Relaxed surfaces of CuSbGeTe (P3m1)

Miller indices refer to the conventional cell with roughly a = 4.2 Å, c = 7.0 Å. A slab's termination, or an adsorbate's site, needn't be the most stable one. Unless it was free, the lattice is the bulk crystal's, which may come from another functional.

A (0001) slab (2 Cu, 2 Ge, 2 Sb and 2 Te atoms), relaxed in r2SCAN+rVV10 with the first 4 atoms held:
8
Lattice="4.213 0 0 -2.1065 3.6486 0 0 0 25.6747" pbc="T T F"
Te 2.107 1.216 10.902
Cu 0 2.432 11.567
Sb 0 2.432 14.107
Ge 2.107 1.216 15.263
Sb 0 2.432 7.105
Ge 2.107 1.216 8.28
Te 2.107 1.216 17.921
Cu 0 2.432 18.004

A (0001) slab (2 Cu, 2 Ge, 2 Sb and 2 Te atoms), relaxed in RPBE with the first 4 atoms held:
8
Lattice="4.3478 0 0 -2.1739 3.7653 0 0 0 25.8899" pbc="T T F"
Sb 0 2.51 5.871
Ge 2.174 1.255 7.046
Te 2.174 1.255 9.738
Cu 0 2.51 10.379
Sb 0 2.51 13.015
Ge 2.174 1.255 14.165
Te 2.174 1.255 16.891
Cu 0 2.51 17.014

A (0001) slab with H added as an adsorbate (6 Cu, 6 Ge, 1 H, 6 Sb and 6 Te atoms), relaxed in RPBE with the first 12 atoms held:
25
Lattice="0 7.5306 0 -6.5217 3.7653 0 0 0 25.8899" pbc="T T F"
Sb -4.348 2.51 5.871
Sb 0 2.51 5.871
Sb -2.174 6.275 5.871
Ge -2.174 1.255 7.046
Ge -4.348 5.02 7.046
Ge 0 5.02 7.046
Te -2.174 1.255 9.738
Te -4.348 5.02 9.738
Te 0 5.02 9.738
Cu -4.348 2.51 10.379
Cu 0 2.51 10.379
Cu -2.174 6.275 10.379
Sb -4.348 2.632 13.033
Sb -6.416 6.214 13.033
Sb -2.28 6.214 13.033
Ge -2.174 1.255 14.075
Ge 0 5.02 14.075
Ge -4.348 5.02 14.554
Te -2.174 1.255 16.795
Te 0 5.02 16.795
Cu -4.348 2.565 17.228
Cu -6.474 6.248 17.228
Cu -2.221 6.248 17.228
Te -4.348 5.02 18.026
H -4.348 5.02 19.73

A (0001) slab with H added as an adsorbate (6 Cu, 6 Ge, 1 H, 6 Sb and 6 Te atoms), relaxed in RPBE with the first 12 atoms held:
25
Lattice="0 7.5306 0 -6.5217 3.7653 0 0 0 25.8899" pbc="T T F"
Cu -4.348 2.51 6.367
Cu 0 2.51 6.367
Cu -2.174 6.275 6.367
Te -2.174 1.255 6.487
Te -4.348 5.02 6.487
Te 0 5.02 6.487
Ge -2.174 1.255 9.211
Ge -4.348 5.02 9.211
Ge 0 5.02 9.211
Sb -4.348 2.51 10.379
Sb 0 2.51 10.379
Sb -2.174 6.275 10.379
Cu -4.348 2.51 12.995
Cu -2.174 6.275 12.995
Cu 0 2.51 13.065
Te -4.33 5.01 13.657
Te 0 5.04 13.657
Te -2.191 8.776 13.657
Ge -4.168 4.917 16.354
Ge 0 5.228 16.354
Ge -2.353 8.682 16.354
Sb 0 2.51 16.96
Sb -4.348 2.51 17.662
Sb -2.174 6.275 17.662
H 0 2.51 18.695

A (0001) slab with CO added as an adsorbate (1 C, 6 Cu, 6 Ge, 1 O, 6 Sb and 6 Te atoms), relaxed in RPBE with the first 12 atoms held:
26
Lattice="0 7.5306 0 -6.5217 3.7653 0 0 0 25.8899" pbc="T T F"
Sb -4.348 2.51 5.871
Sb 0 2.51 5.871
Sb -2.174 6.275 5.871
Ge -2.174 1.255 7.046
Ge -4.348 5.02 7.046
Ge 0 5.02 7.046
Te -2.174 1.255 9.738
Te -4.348 5.02 9.738
Te 0 5.02 9.738
Cu -4.348 2.51 10.379
Cu 0 2.51 10.379
Cu -2.174 6.275 10.379
Sb -4.347 2.512 13.027
Sb 0 2.512 13.027
Sb -2.174 6.276 12.997
Ge -4.33 5.032 14.171
Ge -0.018 5.032 14.171
Ge -2.174 8.766 14.172
Te -4.31 5.043 16.869
Te -0.037 5.043 16.869
Te -2.174 8.744 16.872
Cu -4.348 2.512 16.988
Cu 0 2.512 16.988
Cu -2.174 6.277 17.748
C -2.174 6.262 19.599
O -2.174 6.255 20.751

A (0001) slab with CO added as an adsorbate (1 C, 6 Cu, 6 Ge, 1 O, 6 Sb and 6 Te atoms), relaxed in RPBE with the first 12 atoms held:
26
Lattice="0 7.5306 0 -6.5217 3.7653 0 0 0 25.8899" pbc="T T F"
Cu -4.348 2.51 6.367
Cu 0 2.51 6.367
Cu -2.174 6.275 6.367
Te -2.174 1.255 6.487
Te -4.348 5.02 6.487
Te 0 5.02 6.487
Ge -2.174 1.255 9.211
Ge -4.348 5.02 9.211
Ge 0 5.02 9.211
Sb -4.348 2.51 10.379
Sb 0 2.51 10.379
Sb -2.174 6.275 10.379
Cu -0.002 2.506 13.019
Cu -2.176 6.271 13.018
Cu -4.349 10.036 13.017
Te -4.349 5.016 13.65
Te -0.001 5.016 13.649
Te -2.175 8.781 13.651
Ge -4.349 5.016 16.342
Ge -0.001 5.016 16.341
Ge -2.175 8.781 16.343
Sb -0.001 2.507 17.508
Sb -2.175 6.27 17.509
Sb -4.35 10.037 17.509
C -0.091 2.546 22.255
O -6.12 7.173 22.816

A (0001) slab (6 Cu, 6 Ge, 6 Sb and 6 Te atoms), relaxed in RPBE with the first 12 atoms held:
24
Lattice="0 7.5306 0 -6.5217 3.7653 0 0 0 25.8899" pbc="T T F"
Sb -4.348 2.51 5.871
Sb 0 2.51 5.871
Sb -2.174 6.275 5.871
Ge -2.174 1.255 7.046
Ge -4.348 5.02 7.046
Ge 0 5.02 7.046
Te -2.174 1.255 9.738
Te -4.348 5.02 9.738
Te 0 5.02 9.738
Cu -4.348 2.51 10.379
Cu 0 2.51 10.379
Cu -2.174 6.275 10.379
Sb -4.348 2.51 13.016
Sb 0 2.51 13.016
Sb -2.174 6.276 13.016
Ge -2.174 1.255 14.168
Ge -4.348 5.021 14.167
Ge 0 5.021 14.167
Te -2.174 1.256 16.89
Te -4.348 5.021 16.89
Te 0 5.021 16.89
Cu -4.348 2.511 17.015
Cu 0 2.511 17.015
Cu -2.174 6.276 17.016
